Relaxed structures from a DFT study of Li on Cd's site at the I2 stacking fault on (0001) in CdS (P63mc)

They can include metastable forms and reference structures, such as a clean host or a free molecule. Learned potentials proposed many of the starting structures, and made any amorphous part.

A guest at one site (Cd95LiS96, charge -1), relaxed in r2SCAN:
192
Lattice="12.4917 -7.2121 0 0 14.4242 0 -2.082 -1.202 27.0713" pbc="T T T"
Li 0 0.001 0.005
S 6.244 -3.604 2.547
S 10.406 -3.611 2.543
S -0.001 0.001 2.457
S 4.16 0.007 2.543
S 2.086 3.6 2.543
S 6.248 3.608 2.547
S 10.417 3.606 2.543
S 0 7.21 2.547
S 8.332 7.219 2.543
S 2.075 10.819 2.544
S 8.328 0.001 2.552
S 4.164 7.213 2.552
Cd 10.463 -6.039 3.336
Cd 2.028 1.171 3.336
Cd -0.001 12.083 3.335
Cd 4.153 -2.397 3.352
Cd 8.334 -2.41 3.365
Cd 6.237 1.2 3.364
Cd 10.412 1.211 3.364
Cd 0 4.796 3.353
Cd 4.158 4.802 3.364
Cd 8.339 4.816 3.352
Cd 2.079 8.423 3.364
Cd 6.255 8.412 3.364
S 10.411 -6.01 5.913
S 4.164 -2.403 5.918
S 8.327 -2.403 5.926
S 2.081 1.202 5.913
S 6.246 1.203 5.926
S 10.41 1.202 5.926
S 0 4.808 5.918
S 4.164 4.809 5.926
S 8.328 4.809 5.918
S 2.082 8.414 5.926
S 6.245 8.415 5.926
S 0 12.022 5.913
Cd 6.243 -3.604 6.746
Cd 10.411 -3.612 6.74
Cd 0 0.001 6.737
Cd 4.157 0.002 6.74
Cd 8.328 0.001 6.748
Cd 2.08 3.599 6.74
Cd 6.248 3.608 6.746
Cd 10.415 3.612 6.739
Cd 0 7.21 6.746
Cd 4.164 7.213 6.748
Cd 8.334 7.215 6.739
Cd 2.077 10.824 6.74
S 6.246 -3.605 9.305
S 10.41 -3.605 9.301
S 0 0.001 9.3
S 4.163 0 9.302
S 8.328 0.001 9.307
S 2.081 3.606 9.302
S 6.246 3.607 9.305
S 10.41 3.607 9.301
S 0 7.213 9.305
S 4.164 7.212 9.307
S 8.328 7.213 9.301
S 2.083 10.819 9.301
Cd 10.411 -6.01 10.128
Cd 4.163 -2.403 10.132
Cd 8.329 -2.404 10.133
Cd 2.081 1.202 10.13
Cd 6.244 1.202 10.133
Cd 10.41 1.204 10.132
Cd 0 4.808 10.132
Cd 4.162 4.807 10.133
Cd 8.329 4.809 10.13
Cd 2.082 8.416 10.133
Cd 6.248 8.414 10.132
Cd 0 12.022 10.128
S 10.41 -6.008 12.684
S 4.165 -2.404 12.688
S 8.328 -2.402 12.688
S 2.082 1.203 12.686
S 6.244 1.202 12.688
S 10.41 1.203 12.688
S 0 4.81 12.688
S 4.162 4.808 12.688
S 8.327 4.808 12.685
S 2.083 8.414 12.688
S 6.246 8.415 12.688
S 0.001 12.02 12.684
Cd 8.329 -4.807 13.526
Cd 2.082 -1.202 13.526
Cd 6.246 -1.202 13.53
Cd 10.41 -1.2 13.53
Cd 0 2.405 13.526
Cd 4.163 2.404 13.53
Cd 8.326 2.404 13.526
Cd 2.082 6.011 13.53
Cd 6.245 6.01 13.526
Cd 10.41 6.011 13.521
Cd 0.001 9.617 13.526
Cd 4.165 9.616 13.53
S 8.328 -4.806 16.075
S 2.084 -1.202 16.075
S 6.246 -1.201 16.08
S 10.41 -1.201 16.079
S 0 2.407 16.075
S 4.163 2.404 16.08
S 8.326 2.404 16.075
S 2.082 6.011 16.08
S 6.244 6.009 16.075
S 10.41 6.011 16.07
S 0.002 9.616 16.075
S 4.165 9.616 16.079
Cd 6.247 -3.606 16.929
Cd 10.41 -3.606 16.928
Cd 0 0.001 16.918
Cd 4.163 0 16.929
Cd 8.328 0.002 16.929
Cd 2.081 3.606 16.929
Cd 6.246 3.607 16.928
Cd 10.41 3.606 16.918
Cd 0 7.214 16.929
Cd 4.165 7.212 16.929
Cd 8.328 7.213 16.918
Cd 2.082 10.819 16.928
S 6.248 -3.607 19.473
S 10.41 -3.606 19.471
S 0 0.001 19.458
S 4.162 -0.001 19.473
S 8.328 0.003 19.473
S 2.08 3.606 19.473
S 6.246 3.607 19.471
S 10.409 3.606 19.458
S 0 7.215 19.473
S 4.166 7.211 19.473
S 8.328 7.213 19.459
S 2.081 10.819 19.471
Cd 8.33 -4.815 20.324
Cd 2.075 -1.2 20.325
Cd 6.246 -1.201 20.32
Cd 10.41 -1.202 20.32
Cd -0.002 2.398 20.324
Cd 4.164 2.405 20.32
Cd 8.333 2.41 20.325
Cd 2.082 6.011 20.32
Cd 6.253 6.012 20.324
Cd 10.41 6.011 20.316
Cd -0.005 9.622 20.324
Cd 4.163 9.617 20.32
S 10.409 6.011 22.839
S 8.329 -4.82 22.861
S 2.071 -1.197 22.861
S 6.246 -1.201 22.862
S 10.409 -1.203 22.862
S -0.001 2.392 22.861
S 4.165 2.406 22.862
S 8.338 2.412 22.861
S 2.082 6.011 22.862
S 6.257 6.016 22.861
S -0.01 9.624 22.86
S 4.162 9.617 22.861
Cd 6.253 -3.611 23.705
Cd 10.41 -3.613 23.707
Cd 4.155 -0.003 23.705
Cd 8.328 0.01 23.705
Cd 2.074 3.601 23.705
Cd 6.253 3.61 23.707
Cd -0.001 7.222 23.705
Cd 4.172 7.209 23.705
Cd 2.075 10.822 23.707
Cd -0.019 -0.011 23.768
Cd 10.41 3.629 23.768
Cd 8.345 7.203 23.768
S 6.258 -3.609 26.248
S 10.409 -3.606 26.247
S 4.153 -0.008 26.248
S 8.325 0.013 26.248
S 2.069 3.602 26.248
S 6.245 3.607 26.247
S 0.002 7.226 26.247
S 4.173 7.204 26.248
S 2.081 10.819 26.247
S -0.079 -0.045 26.271
S 10.409 3.698 26.271
S 8.406 7.167 26.272
Cd 8.337 -4.876 27.049
Cd 2.017 -1.176 27.048
Cd -0.011 2.336 27.049
Cd 8.382 2.447 27.049
Cd 6.31 6.036 27.048
Cd -0.055 9.66 27.049
Cd 4.163 -4.807 27.062
Cd 6.245 -1.201 27.068
Cd 4.163 2.405 27.062
Cd -2.082 6.01 27.062
Cd 2.081 6.011 27.068
